Relaxed structures from a DFT study of SF4 adsorbed on α-cristobalite SiO2(101) with 4.9 single silanols per nm²

They can include metastable forms and reference structures, such as a clean host or a free molecule. Learned potentials proposed many of the starting structures, and made any amorphous part.

A slab (F4H16O64SSi32), relaxed in r2SCAN+rVV10 with the first 40 atoms held:
117
Lattice="12.8567 0 0 -2.0524 12.6918 0 0 0 29" pbc="T T F"
H 7.08 2.814 5
H 3.353 5.987 5
H -0.375 9.16 5
H 8.755 12.333 5
H 1.73 0.184 5.474
H 10.859 3.357 5.474
H 7.132 6.53 5.474
H 3.405 9.703 5.474
O 5.86 1.102 6.332
O 2.133 4.275 6.332
O 11.262 7.448 6.332
O 7.535 10.621 6.332
Si 6.589 2.542 6.355
Si 2.862 5.715 6.355
Si -0.866 8.888 6.355
Si 8.264 12.061 6.355
Si 2.254 0.294 6.843
O 9.267 0.518 6.773
Si 11.383 3.467 6.843
O 5.539 3.691 6.773
Si 7.656 6.64 6.843
O 1.812 6.864 6.773
Si 3.929 9.813 6.843
O 10.941 10.037 6.773
O 0 2.816 6.898
O 9.129 5.989 6.898
O 5.402 9.162 6.898
O 1.675 12.335 6.898
Si 5.232 0.017 7.345
O 2.383 1.84 7.29
Si 1.505 3.19 7.345
O 11.512 5.013 7.29
Si 10.634 6.363 7.345
O 7.785 8.186 7.29
Si 6.907 9.536 7.345
O 4.058 11.358 7.29
O 7.806 2.577 7.414
O 4.078 5.75 7.414
O 0.351 8.923 7.414
O 9.48 12.096 7.414
Si 1.646 8.064 7.85
Si 9.105 1.716 7.851
O 10.405 2.675 7.865
Si 5.377 4.894 7.851
O 6.682 5.846 7.866
O 2.953 9.014 7.865
Si 10.782 11.239 7.851
O -0.774 12.197 7.861
O 5.26 0.657 8.825
O 1.542 3.837 8.821
O 10.632 7.004 8.826
O 6.945 10.155 8.834
O 8.915 1.123 9.343
O 1.401 7.489 9.338
O 10.612 10.669 9.349
O 5.185 4.337 9.359
O 0.08 2.17 10.216
O 5.469 8.505 10.244
O 1.791 11.663 10.248
Si 4.613 0.396 10.275
Si 0.87 3.583 10.259
O 9.215 5.356 10.289
Si 9.995 6.781 10.289
Si 6.286 9.906 10.283
O 3.593 1.601 10.623
O -0.148 4.785 10.599
O 5.273 11.124 10.604
O 8.982 7.979 10.655
Si 9.405 1.329 10.873
Si 5.657 4.533 10.893
Si 1.924 7.668 10.859
Si -1.759 10.89 10.88
O 3.395 7.023 10.993
O 10.884 0.734 11.107
O 7.131 3.921 11.136
O -0.291 10.269 11.126
O 9.513 2.902 11.224
O -1.627 12.46 11.245
O 5.762 6.088 11.33
Si 4.904 7.464 11.35
O 2.072 9.226 11.257
O 5.78 0.424 11.394
Si 12.426 1.129 11.355
O 2.031 3.588 11.388
Si 8.686 4.273 11.368
O 11.182 6.789 11.383
O 7.425 9.905 11.427
Si 1.26 10.618 11.378
O 8.367 0.55 11.837
Si 3.35 2.729 11.758
Si -0.378 5.903 11.751
O 0.908 6.881 11.844
Si 8.791 9.112 11.812
O 10.033 10.144 11.826
Si 5.044 12.243 11.754
O 4.62 3.736 11.851
O -0.228 1.828 12.815
O 5.021 8.197 12.795
O 1.493 11.291 12.843
O 8.861 4.874 12.879
H 0.66 1.759 13.189
O 3.007 2.032 13.188
H 9.761 5.046 13.193
O -0.747 5.17 13.157
H 2.396 11.241 13.185
O 4.694 11.518 13.168
H -0.42 4.273 13.289
O 8.722 8.485 13.291
H 5.079 10.647 13.321
H 3.406 1.176 13.376
H 5.466 7.701 13.498
H 8.051 7.838 13.536
S 6.651 4.897 14.344
F 6.681 6.694 14.355
F 6.641 3.28 14.529
F 5.379 5.013 15.238
F 7.734 5.001 15.447

A slab (F4H16O64SSi32), relaxed in r2SCAN+rVV10 with the first 40 atoms held:
117
Lattice="12.8567 0 0 -2.0524 12.6918 0 0 0 29" pbc="T T F"
H 7.08 2.814 5
H 3.353 5.987 5
H -0.375 9.16 5
H 8.755 12.333 5
H 1.73 0.184 5.474
H 10.859 3.357 5.474
H 7.132 6.53 5.474
H 3.405 9.703 5.474
O 5.86 1.102 6.332
O 2.133 4.275 6.332
O 11.262 7.448 6.332
O 7.535 10.621 6.332
Si 6.589 2.542 6.355
Si 2.862 5.715 6.355
Si -0.866 8.888 6.355
Si 8.264 12.061 6.355
Si 2.254 0.294 6.843
O 9.267 0.518 6.773
Si 11.383 3.467 6.843
O 5.539 3.691 6.773
Si 7.656 6.64 6.843
O 1.812 6.864 6.773
Si 3.929 9.813 6.843
O 10.941 10.037 6.773
O 0 2.816 6.898
O 9.129 5.989 6.898
O 5.402 9.162 6.898
O 1.675 12.335 6.898
Si 5.232 0.017 7.345
O 2.383 1.84 7.29
Si 1.505 3.19 7.345
O 11.512 5.013 7.29
Si 10.634 6.363 7.345
O 7.785 8.186 7.29
Si 6.907 9.536 7.345
O 4.058 11.358 7.29
O 7.806 2.577 7.414
O 4.078 5.75 7.414
O 0.351 8.923 7.414
O 9.48 12.096 7.414
Si 9.1 1.718 7.85
O 10.408 2.668 7.865
Si 5.38 4.893 7.851
O 6.68 5.851 7.861
Si 1.651 8.062 7.851
O 2.951 9.021 7.864
Si 10.78 11.24 7.851
O -0.773 12.191 7.866
O 5.23 0.659 8.826
O 1.543 3.809 8.834
O 10.661 7.004 8.825
O 6.944 10.183 8.82
O 8.857 1.143 9.338
O 5.211 4.321 9.349
O 1.461 7.469 9.342
O 10.587 10.682 9.359
O 0.068 2.16 10.245
O 9.246 5.318 10.248
O 5.483 8.518 10.217
Si 4.594 0.436 10.289
Si 0.885 3.561 10.284
Si 10.015 6.743 10.275
Si 6.273 9.93 10.259
O 1.763 11.702 10.289
O -0.128 4.779 10.605
O 8.995 7.947 10.625
O 5.255 11.132 10.599
O 3.58 1.633 10.654
Si 9.38 1.322 10.859
Si 5.697 4.544 10.879
Si 1.952 7.675 10.873
Si 11.061 10.878 10.891
O 10.851 0.677 10.993
O 7.165 3.923 11.127
O 3.431 7.08 11.107
O -0.322 10.267 11.134
O 5.829 6.114 11.242
O 2.059 9.248 11.223
Si 12.361 1.118 11.35
O 9.529 2.881 11.255
O -1.691 12.433 11.328
O 5.781 0.446 11.382
O 2.025 3.561 11.427
Si 8.716 4.272 11.378
O 11.184 6.772 11.393
Si 4.973 7.474 11.355
O 7.434 9.936 11.388
Si 1.233 10.62 11.367
O 8.365 0.536 11.844
Si 3.39 2.766 11.812
O 4.632 3.798 11.826
Si -0.358 5.898 11.753
O 0.914 6.896 11.837
Si 8.753 9.077 11.758
Si 5.026 12.251 11.75
O 10.024 10.082 11.851
O 12.479 1.848 12.796
O 8.95 4.944 12.843
O 5.177 8.172 12.816
O 1.407 11.22 12.878
H 9.854 4.898 13.183
O -0.709 5.175 13.168
H 6.066 8.104 13.187
O 8.409 8.383 13.189
H 2.307 11.393 13.192
O 4.655 11.519 13.157
O 3.319 2.139 13.291
H -0.324 4.305 13.324
H 4.986 10.625 13.293
H 8.812 7.53 13.383
H 0.066 1.35 13.498
H 2.65 1.489 13.534
S -0.806 11.231 14.337
F 1.276 0.336 14.357
F -0.816 9.613 14.515
F 10.775 11.342 15.227
F 0.274 11.33 15.445

A slab (F4H16O64SSi32), relaxed in r2SCAN+rVV10 with the first 40 atoms held:
117
Lattice="12.8567 0 0 -2.0524 12.6918 0 0 0 29" pbc="T T F"
H 7.08 2.814 5
H 3.353 5.987 5
H -0.375 9.16 5
H 8.755 12.333 5
H 1.73 0.184 5.474
H 10.859 3.357 5.474
H 7.132 6.53 5.474
H 3.405 9.703 5.474
O 5.86 1.102 6.332
O 2.133 4.275 6.332
O 11.262 7.448 6.332
O 7.535 10.621 6.332
Si 6.589 2.542 6.355
Si 2.862 5.715 6.355
Si -0.866 8.888 6.355
Si 8.264 12.061 6.355
Si 2.254 0.294 6.843
O 9.267 0.518 6.773
Si 11.383 3.467 6.843
O 5.539 3.691 6.773
Si 7.656 6.64 6.843
O 1.812 6.864 6.773
Si 3.929 9.813 6.843
O 10.941 10.037 6.773
O 0 2.816 6.898
O 9.129 5.989 6.898
O 5.402 9.162 6.898
O 1.675 12.335 6.898
Si 5.232 0.017 7.345
O 2.383 1.84 7.29
Si 1.505 3.19 7.345
O 11.512 5.013 7.29
Si 10.634 6.363 7.345
O 7.785 8.186 7.29
Si 6.907 9.536 7.345
O 4.058 11.358 7.29
O 7.806 2.577 7.414
O 4.078 5.75 7.414
O 0.351 8.923 7.414
O 9.48 12.096 7.414
Si 1.652 8.068 7.846
Si 9.105 1.718 7.853
O 10.407 2.674 7.864
Si 5.377 4.891 7.853
O 6.678 5.847 7.865
O 2.954 9.022 7.863
Si 10.78 11.237 7.852
O -0.776 12.194 7.862
O 5.27 0.67 8.816
O 1.498 3.826 8.83
O 10.654 6.989 8.832
O 6.925 10.178 8.825
O 8.905 1.14 9.348
O 1.471 7.496 9.342
O 10.598 10.644 9.343
O 5.179 4.314 9.352
Si 4.581 0.44 10.249
O 1.718 11.732 10.217
O 0.043 2.216 10.309
Si 0.843 3.623 10.291
O 9.167 5.354 10.255
Si 9.976 6.757 10.275
O 5.477 8.534 10.264
Si 6.264 9.951 10.273
O 3.581 1.666 10.564
O -0.132 4.861 10.637
O 8.974 7.984 10.596
O 5.246 11.158 10.608
Si 9.389 1.352 10.88
Si 5.662 4.526 10.883
Si 1.947 7.75 10.867
Si 11.073 10.877 10.876
O 10.851 0.723 11.115
O 7.125 3.905 11.129
O 3.404 7.107 11.135
O -0.309 10.272 11.134
O 9.512 2.92 11.245
O 5.777 6.095 11.249
O 2.097 9.321 11.208
O -1.666 12.45 11.209
O 5.73 0.446 11.387
Si 12.39 1.118 11.397
O 2.029 3.634 11.393
Si 8.672 4.29 11.38
O 11.116 6.758 11.422
Si 4.953 7.475 11.373
O 7.426 9.97 11.398
Si 1.233 10.677 11.355
Si 3.335 2.754 11.736
Si 8.75 9.104 11.748
Si 5.004 12.286 11.747
O 8.327 0.588 11.836
Si -0.364 5.989 11.784
O 0.873 7.03 11.826
O 10.022 10.1 11.83
O 4.605 3.764 11.854
O 1.469 11.356 12.819
O 12.551 1.697 12.899
O 8.881 4.95 12.852
O 5.148 8.109 12.865
O 3.01 2.01 13.144
H 0.59 1.825 13.231
O -0.608 5.341 13.248
H 6.038 8.032 13.236
O 8.398 8.389 13.166
H 2.374 11.309 13.157
O 4.637 11.584 13.17
H 3.339 1.113 13.269
H 9.733 4.797 13.276
H 8.827 7.551 13.369
H 5.115 10.788 13.421
H 0.176 5.118 13.761
F 2.289 5.337 14.119
S 3.978 5.565 14.249
F 5.596 5.727 14.581
F 4.01 4.228 15.045
F 3.68 6.572 15.401

A slab (F4H16O64SSi32), relaxed in r2SCAN+rVV10 with the first 40 atoms held:
117
Lattice="12.8567 0 0 -2.0524 12.6918 0 0 0 29" pbc="T T F"
H 7.08 2.814 5
H 3.353 5.987 5
H -0.375 9.16 5
H 8.755 12.333 5
H 1.73 0.184 5.474
H 10.859 3.357 5.474
H 7.132 6.53 5.474
H 3.405 9.703 5.474
O 5.86 1.102 6.332
O 2.133 4.275 6.332
O 11.262 7.448 6.332
O 7.535 10.621 6.332
Si 6.589 2.542 6.355
Si 2.862 5.715 6.355
Si -0.866 8.888 6.355
Si 8.264 12.061 6.355
Si 2.254 0.294 6.843
O 9.267 0.518 6.773
Si 11.383 3.467 6.843
O 5.539 3.691 6.773
Si 7.656 6.64 6.843
O 1.812 6.864 6.773
Si 3.929 9.813 6.843
O 10.941 10.037 6.773
O 0 2.816 6.898
O 9.129 5.989 6.898
O 5.402 9.162 6.898
O 1.675 12.335 6.898
Si 5.232 0.017 7.345
O 2.383 1.84 7.29
Si 1.505 3.19 7.345
O 11.512 5.013 7.29
Si 10.634 6.363 7.345
O 7.785 8.186 7.29
Si 6.907 9.536 7.345
O 4.058 11.358 7.29
O 7.806 2.577 7.414
O 4.078 5.75 7.414
O 0.351 8.923 7.414
O 9.48 12.096 7.414
Si 9.1 1.718 7.85
O 10.408 2.668 7.865
Si 5.38 4.893 7.851
O 6.68 5.851 7.861
Si 1.651 8.062 7.851
O 2.951 9.021 7.864
Si 10.779 11.24 7.851
O -0.773 12.191 7.866
O 5.23 0.658 8.826
O 1.543 3.808 8.835
O 10.662 7.004 8.825
O 6.944 10.183 8.82
O 8.856 1.143 9.338
O 5.21 4.323 9.35
O 1.46 7.47 9.342
O 10.586 10.683 9.359
O 0.065 2.159 10.245
O 9.245 5.317 10.248
O 5.482 8.517 10.215
Si 4.593 0.435 10.289
Si 0.884 3.56 10.284
Si 10.014 6.742 10.275
Si 6.272 9.929 10.259
O 1.76 11.702 10.29
O -0.128 4.779 10.604
O 8.995 7.947 10.623
O 5.254 11.131 10.598
O 3.58 1.633 10.655
Si 9.378 1.321 10.859
Si 5.696 4.545 10.88
Si 1.95 7.675 10.873
Si 11.059 10.878 10.892
O 10.849 0.676 10.993
O 7.163 3.924 11.128
O 3.429 7.08 11.106
O -0.324 10.266 11.135
O 5.828 6.115 11.246
O 2.058 9.248 11.224
O 9.527 2.88 11.256
O -1.693 12.433 11.329
O 5.779 0.442 11.384
Si 12.358 1.117 11.35
O 2.023 3.558 11.428
Si 8.715 4.272 11.379
O 11.182 6.77 11.393
Si 4.971 7.475 11.354
O 7.433 9.934 11.388
Si 1.231 10.619 11.368
O 8.362 0.535 11.844
Si 3.389 2.766 11.812
O 4.63 3.799 11.826
Si -0.359 5.897 11.753
O 0.912 6.896 11.837
Si 8.751 9.075 11.758
Si 5.024 12.248 11.751
O 10.021 10.082 11.851
O 12.474 1.849 12.796
O 8.949 4.945 12.844
O 5.173 8.177 12.814
O 1.404 11.219 12.879
H 9.854 4.897 13.183
O -0.709 5.173 13.168
H 6.06 8.104 13.19
O 8.409 8.378 13.188
H 2.304 11.392 13.194
O 4.657 11.514 13.157
O 3.32 2.139 13.292
H -0.324 4.303 13.322
H 4.98 10.615 13.285
H 8.809 7.523 13.377
H 0.064 1.354 13.498
H 2.65 1.492 13.537
S -0.804 11.243 14.344
F 1.281 0.349 14.357
F -0.815 9.626 14.527
F 10.782 11.358 15.239
F 0.28 11.345 15.447
